Relaxed crystal structures

Ta3N4 (Pm-3m), relaxed in PBE:
{"group": "Pm-3m", "cell": {"a": 4.296}, "sites": [["Ta", "3c", 0, 0.5, 0.5], ["N", "1b", 0.5, 0.5, 0.5], ["N", "3d", 0.5, 0, 0]]}
